Relaxed structures: Fm-3m TaN(100) on Pnma CaZrO3(100)

9 cells of TaN(100) on 2 of CaZrO3(100), with [02-1] along [01-1]; the film is strained by +4.8% and −1.8% in the plane and −0.3% along its normal. The learned potential PET-MAD placed the film on the substrate, for up to three pairs of terminations. DFT then relaxed up to 6 Å on each side of the interface, with the rest of the substrate held and the rest of the film rigid, and the same atoms of each slab alone.

The strained slab of Fm-3m TaN(100) alone (54 N and 54 Ta atoms), relaxed in r2SCAN+rVV10:
108
Lattice="5.572 7.9986 0 -5.572 7.9986 0 0 0 25.6" pbc="T T F"
N 2.456 5.652 7.132
N 4.907 7.477 7.146
N -3.738 9.264 7.121
N -0.039 3.913 7.163
N -1.891 6.591 7.237
N 0.588 8.399 7.221
N 3.065 10.111 7.203
N -1.272 11.04 7.19
N 1.214 12.872 7.185
Ta -0.327 1.665 7.523
Ta 2.128 3.452 7.513
Ta -2.195 4.327 7.539
Ta 0.321 6.104 7.533
Ta -4.071 7.088 7.519
Ta 2.747 7.854 7.524
Ta -1.573 8.797 7.54
Ta 0.918 10.642 7.534
Ta -0.96 13.246 7.526
Ta 2.341 5.874 9.439
Ta 4.838 7.66 9.447
Ta -3.875 9.367 9.442
Ta -0.154 4.074 9.452
Ta -1.938 6.845 9.48
Ta 0.427 8.468 9.476
Ta 2.998 10.375 9.462
Ta -1.307 11.263 9.468
Ta 1.06 12.88 9.472
N -0.45 1.883 9.636
N 2.045 3.617 9.593
N -2.32 4.629 9.626
N 0.172 6.272 9.65
N -4.145 7.115 9.608
N 2.636 8.132 9.606
N -1.709 9.087 9.633
N 0.812 10.656 9.644
N -1.079 13.49 9.629
N -0.076 3.953 11.644
N 2.397 5.749 11.635
N 4.878 7.514 11.639
N -3.799 9.301 11.634
N -1.925 6.636 11.66
N 0.541 8.397 11.659
N 3.026 10.193 11.651
N -1.309 11.076 11.65
N 1.156 12.85 11.653
Ta -1.623 8.855 11.85
Ta -0.384 1.715 11.865
Ta 2.095 3.506 11.858
Ta -2.236 4.411 11.853
Ta 0.243 6.152 11.874
Ta -4.094 7.061 11.862
Ta 2.717 7.957 11.856
Ta 0.864 10.604 11.872
Ta -1.007 13.285 11.855
Ta -0.279 4.357 13.841
Ta 2.198 6.135 13.841
Ta -2.136 7.024 13.841
Ta 4.674 7.912 13.841
Ta 0.34 8.801 13.841
Ta -3.993 9.69 13.841
Ta 2.817 10.579 13.841
Ta -1.517 11.467 13.841
Ta 0.959 13.245 13.841
N -0.592 2.151 13.989
N 1.885 3.929 13.989
N -2.449 4.817 13.989
N 0.027 6.595 13.989
N -4.306 7.483 13.989
N 2.504 8.372 13.989
N -1.83 9.261 13.989
N 0.646 11.038 13.989
N -1.211 13.704 13.989
N -0.214 4.22 16.02
N 2.262 5.997 16.02
N -2.071 6.886 16.02
N 4.739 7.774 16.02
N 0.405 8.663 16.02
N -3.929 9.552 16.02
N 2.881 10.441 16.02
N -1.452 11.329 16.02
N 1.024 13.107 16.02
Ta -0.531 2.007 16.229
Ta 1.946 3.784 16.229
Ta -2.388 4.673 16.229
Ta 0.088 6.451 16.229
Ta -4.245 7.339 16.229
Ta 2.565 8.228 16.229
Ta -1.769 9.117 16.229
Ta 0.707 10.894 16.229
Ta -1.15 13.56 16.229
Ta -0.319 4.418 18.15
Ta 2.158 6.196 18.15
Ta -2.176 7.084 18.15
Ta 4.634 7.973 18.15
Ta 0.3 8.862 18.15
Ta -4.033 9.75 18.15
Ta 2.777 10.639 18.15
Ta -1.557 11.528 18.15
Ta 0.919 13.305 18.15
N -0.627 2.192 18.485
N 1.849 3.97 18.485
N -2.485 4.858 18.485
N -0.008 6.636 18.485
N -4.342 7.524 18.485
N 2.468 8.413 18.485
N -1.865 9.302 18.485
N 0.611 11.079 18.485
N -1.246 13.745 18.485
